Relaxed structures: Fm-3m Rh(111) on Pm-3m VRh3(111)

4 cells of Rh(111) on 1 of VRh3(111), with [01-1] along [10-1]; the film is strained by −0.7% and −0.7% in the plane and +0.6% along its normal. The learned potential PET-MAD placed the film on the substrate, for up to three pairs of terminations. DFT then relaxed up to 6 Å on each side of the interface, with the rest of the substrate held and the rest of the film rigid, and the same atoms of each slab alone.

The interface (Rh42V6), relaxed in r2SCAN+rVV10:
48
Lattice="5.3306 0 0 -2.6653 4.6164 0 0 0 38.4" pbc="T T F"
Rh 0.001 1.569 7.267
Rh -1.319 3.835 7.264
Rh 1.304 3.842 7.265
V 2.668 1.541 7.423
V -0.008 3.082 9.288
Rh 1.324 0.768 9.422
Rh 4 0.769 9.422
Rh 2.662 3.086 9.422
V 0.005 0.003 11.643
Rh 2.666 0.004 11.585
Rh 1.334 2.305 11.586
Rh 3.993 2.308 11.586
V 2.667 1.538 13.706
Rh -0.002 1.538 13.752
Rh -1.33 3.847 13.755
Rh 1.333 3.848 13.751
Rh 1.326 0.77 15.922
Rh 4 0.768 15.92
Rh 2.662 3.083 15.921
V 0.004 3.079 15.979
Rh -1.323 2.311 18.062
Rh 1.331 2.31 18.065
V -2.665 4.615 18.092
Rh 0.002 4.607 18.062
Rh 1.329 0.754 20.227
Rh 4.022 0.756 20.226
Rh 2.677 3.09 20.226
Rh 0.008 3.073 20.258
Rh -0.004 1.54 22.438
Rh -1.334 3.848 22.433
Rh 1.33 3.849 22.438
Rh 2.659 1.543 22.497
Rh 0 0.001 24.633
Rh -1.33 2.309 24.642
Rh 1.332 2.309 24.64
Rh 0.001 4.614 24.642
Rh 1.336 0.768 26.84
Rh 4.001 0.768 26.84
Rh 0.003 3.076 26.84
Rh 2.668 3.076 26.84
Rh 0.005 1.534 29.013
Rh 2.671 1.534 29.013
Rh -1.327 3.842 29.013
Rh 1.338 3.842 29.013
Rh -1.327 2.305 31.163
Rh 1.338 2.305 31.163
Rh -2.66 4.613 31.163
Rh 0.006 4.613 31.163

The strained slab of Fm-3m Rh(111) alone (Rh24), relaxed in r2SCAN+rVV10:
24
Lattice="5.3306 0 0 -2.6653 4.6164 0 0 0 24" pbc="T T F"
Rh 1.335 0.768 6.573
Rh 4.001 0.768 6.573
Rh 0.004 3.076 6.573
Rh 2.669 3.077 6.574
Rh 0.001 1.536 8.723
Rh 2.667 1.536 8.723
Rh -1.331 3.845 8.723
Rh 1.334 3.845 8.722
Rh -1.331 2.308 10.896
Rh 1.334 2.308 10.895
Rh -2.663 4.616 10.895
Rh 0.002 4.616 10.896
Rh 1.335 0.77 13.104
Rh 4.001 0.77 13.104
Rh 0.003 3.078 13.104
Rh 2.668 3.078 13.104
Rh 0.005 1.536 15.277
Rh 2.67 1.536 15.277
Rh -1.328 3.844 15.277
Rh 1.338 3.844 15.277
Rh -1.327 2.307 17.427
Rh 1.338 2.307 17.427
Rh -2.66 4.615 17.427
Rh 0.005 4.615 17.427
